Relaxed structures: Fm-3m CoSi2(111) on I-42d MgGeP2(110)

7 cells of CoSi2(111) on 2 of MgGeP2(110), with [1-21] along [1-11]; the film is strained by +2.7% and −1.9% in the plane and +0.1% along its normal. The learned potential PET-MAD placed the film on the substrate, for up to three pairs of terminations. DFT then relaxed up to 6 Å on each side of the interface, with the rest of the substrate held and the rest of the film rigid, and the same atoms of each slab alone.

The interface (28 Co, 18 Ge, 18 Mg, 36 P and 56 Si atoms), relaxed in r2SCAN+rVV10:
156
Lattice="6.6733 0 0 3.221 12.8923 0 0 0 43.2" pbc="T T F"
P 4.838 3.839 7.128
P 3.112 10.285 7.128
P 2.571 0.843 7.5
P 7.518 7.289 7.5
Mg 5.187 6.226 7.805
Mg 3.461 12.672 7.805
Ge 2.943 3.086 7.931
Ge 7.89 9.532 7.931
Mg 5.795 3.228 9.438
P 1.49 4.101 9.384
Mg 4.069 9.674 9.438
P 6.437 10.548 9.384
Ge 1.638 6.43 9.516
Ge 6.585 12.876 9.516
P 5.569 0.72 9.701
P 3.842 7.166 9.701
P 2.239 0.699 11.444
P 7.186 7.145 11.444
Mg 2.468 3.22 11.587
Ge 4.971 6.443 11.598
Mg 7.415 9.666 11.587
Ge 3.245 12.889 11.598
P 4.855 4.115 11.67
P 3.129 10.561 11.67
P 5.698 0.903 13.49
P 3.972 7.349 13.49
Mg 3.337 0 13.612
Ge 5.81 3.223 13.612
Mg 1.611 6.446 13.612
Ge 4.084 9.669 13.612
P 1.349 3.932 13.735
P 6.296 10.378 13.735
P 4.686 3.932 15.521
P 2.96 10.378 15.521
Mg 0 0 15.644
Ge 2.474 3.223 15.644
Mg 4.947 6.446 15.644
Ge 7.421 9.669 15.644
P 2.361 0.903 15.766
P 7.309 7.349 15.766
P 1.498 4.126 17.553
P 6.445 10.572 17.553
Ge 3.337 0 17.675
Mg 5.81 3.223 17.675
Ge 1.611 6.446 17.675
Mg 4.084 9.669 17.675
P 5.549 0.709 17.798
P 3.823 7.155 17.798
P 2.301 0.627 19.641
Mg 2.56 3.145 19.623
P 7.116 7.167 19.586
Ge 0.05 0.015 19.694
Ge 4.907 6.439 19.726
P 4.876 4.12 19.815
Mg 7.275 9.677 19.762
P 2.958 10.601 19.757
P 3.832 7.334 21.614
P 5.869 0.93 21.65
Ge 5.951 3.256 21.684
P 1.477 3.914 21.741
Mg 8.161 6.4 21.739
Ge 3.834 9.636 21.667
Mg 6.829 12.701 21.743
P 6.002 10.33 21.892
P 9.094 10.564 23.306
P 4.708 4.176 23.45
Ge 2.611 3.07 23.562
Mg 3.601 12.884 23.699
Ge 6.977 9.598 23.855
P 3.036 0.733 24.01
Mg 4.468 6.694 23.966
P 7.202 7.183 23.96
Si 2.134 6.684 25.549
Si 5.517 4.614 25.585
Si 8.995 10.28 25.598
Si 5.469 12.162 25.667
Si 5.611 1.128 25.807
Si 2.149 3.013 25.846
Si 5.442 8.518 25.764
Co 6.562 6.611 26.105
Co 6.68 10.311 26.131
Co 3.397 1.133 26.266
Co 3.321 4.894 26.321
Co 3.31 12.167 26.336
Co 3.335 8.423 26.352
Co 6.694 2.931 26.459
Si 7.789 8.462 27.043
Si 7.77 12.135 27.041
Si 1.214 1.099 27.133
Si 4.456 2.996 27.093
Si 7.784 4.869 27.053
Si 4.506 6.609 27.148
Si 4.436 10.326 27.095
Si 6.648 6.637 28.547
Si 6.651 10.318 28.541
Si 3.387 1.104 28.602
Si 3.335 4.804 28.62
Si 3.319 8.474 28.627
Si 3.274 12.155 28.628
Si 6.693 2.954 28.687
Co 7.812 4.833 29.344
Co 7.783 8.47 29.319
Co 7.758 12.149 29.341
Co 1.195 1.106 29.385
Co 4.488 2.959 29.369
Co 4.486 6.638 29.384
Co 4.461 10.326 29.355
Si 5.656 1.111 30.123
Si 2.3 2.977 30.131
Si 5.633 4.803 30.134
Si 2.29 6.653 30.128
Si 5.616 8.489 30.124
Si 8.925 10.316 30.117
Si 5.585 12.164 30.121
Si 1.215 1.122 31.657
Si 4.535 2.964 31.657
Si 7.856 4.806 31.657
Si 4.502 6.647 31.657
Si 7.823 8.489 31.657
Si 4.469 10.331 31.657
Si 7.79 12.172 31.657
Co 5.706 1.128 32.423
Co 2.353 2.97 32.423
Co 5.673 4.812 32.423
Co 2.32 6.654 32.423
Co 5.64 8.495 32.423
Co 8.96 10.337 32.423
Co 5.607 12.179 32.423
Si 3.512 1.132 33.197
Si 6.832 2.974 33.197
Si 3.479 4.816 33.197
Si 6.799 6.657 33.197
Si 3.446 8.499 33.197
Si 6.766 10.341 33.197
Si 3.413 12.183 33.197
Si 5.693 1.126 34.721
Si 2.34 2.968 34.721
Si 5.66 4.81 34.721
Si 2.307 6.652 34.721
Si 5.627 8.493 34.721
Si 8.947 10.335 34.721
Si 5.594 12.177 34.721
Co 3.494 1.132 35.493
Co 6.814 2.974 35.493
Co 3.46 4.816 35.493
Co 6.781 6.657 35.493
Co 3.427 8.499 35.493
Co 6.747 10.341 35.493
Co 3.394 12.183 35.493
Si 1.299 1.133 36.112
Si 4.619 2.975 36.112
Si 1.266 4.817 36.112
Si 4.586 6.659 36.112
Si 7.906 8.501 36.112
Si 4.553 10.342 36.112
Si 7.873 12.184 36.112

The strained slab of Fm-3m CoSi2(111) alone (28 Co and 56 Si atoms), relaxed in r2SCAN+rVV10:
84
Lattice="6.6733 0 0 3.221 12.8923 0 0 0 24" pbc="T T F"
Si 5.56 1.093 6.773
Si 2.207 2.935 6.773
Si 5.527 4.777 6.773
Si 2.174 6.619 6.773
Si 5.494 8.46 6.773
Si 8.814 10.302 6.773
Si 5.461 12.144 6.773
Co 3.366 1.097 7.426
Co 6.686 2.939 7.426
Co 3.333 4.781 7.426
Co 6.653 6.623 7.426
Co 3.3 8.464 7.426
Co 6.62 10.306 7.426
Co 3.267 12.148 7.426
Si 1.171 1.103 8.174
Si 4.491 2.945 8.174
Si 7.811 4.786 8.174
Si 4.458 6.628 8.174
Si 7.778 8.47 8.174
Si 4.425 10.312 8.174
Si 7.745 12.153 8.174
Si 3.359 1.099 9.702
Si 6.679 2.941 9.702
Si 3.326 4.783 9.702
Si 6.646 6.624 9.702
Si 3.293 8.466 9.702
Si 6.613 10.308 9.702
Si 3.26 12.15 9.702
Co 1.167 1.103 10.477
Co 4.487 2.945 10.477
Co 7.807 4.786 10.477
Co 4.454 6.628 10.477
Co 7.774 8.47 10.477
Co 4.421 10.312 10.477
Co 7.741 12.153 10.477
Si 5.653 1.107 11.218
Si 2.3 2.949 11.218
Si 5.62 4.791 11.218
Si 2.267 6.633 11.218
Si 5.587 8.474 11.218
Si 8.907 10.316 11.218
Si 5.554 12.158 11.218
Si 1.195 1.12 12.763
Si 4.515 2.962 12.763
Si 7.835 4.804 12.763
Si 4.482 6.645 12.763
Si 7.802 8.487 12.763
Si 4.449 10.329 12.763
Si 7.769 12.171 12.763
Co 5.685 1.126 13.529
Co 2.332 2.968 13.529
Co 5.652 4.81 13.529
Co 2.299 6.652 13.529
Co 5.619 8.493 13.529
Co 8.939 10.335 13.529
Co 5.586 12.177 13.529
Si 3.491 1.13 14.303
Si 6.811 2.972 14.303
Si 3.458 4.814 14.303
Si 6.778 6.655 14.303
Si 3.425 8.497 14.303
Si 6.745 10.339 14.303
Si 3.392 12.181 14.303
Si 5.672 1.124 15.827
Si 2.319 2.966 15.827
Si 5.639 4.808 15.827
Si 2.286 6.65 15.827
Si 5.606 8.491 15.827
Si 8.926 10.333 15.827
Si 5.573 12.175 15.827
Co 3.473 1.13 16.599
Co 6.793 2.972 16.599
Co 3.44 4.814 16.599
Co 6.76 6.655 16.599
Co 3.407 8.497 16.599
Co 6.727 10.339 16.599
Co 3.374 12.181 16.599
Si 1.278 1.132 17.218
Si 4.598 2.973 17.218
Si 1.245 4.815 17.218
Si 4.565 6.657 17.218
Si 7.885 8.499 17.218
Si 4.532 10.34 17.218
Si 7.852 12.182 17.218
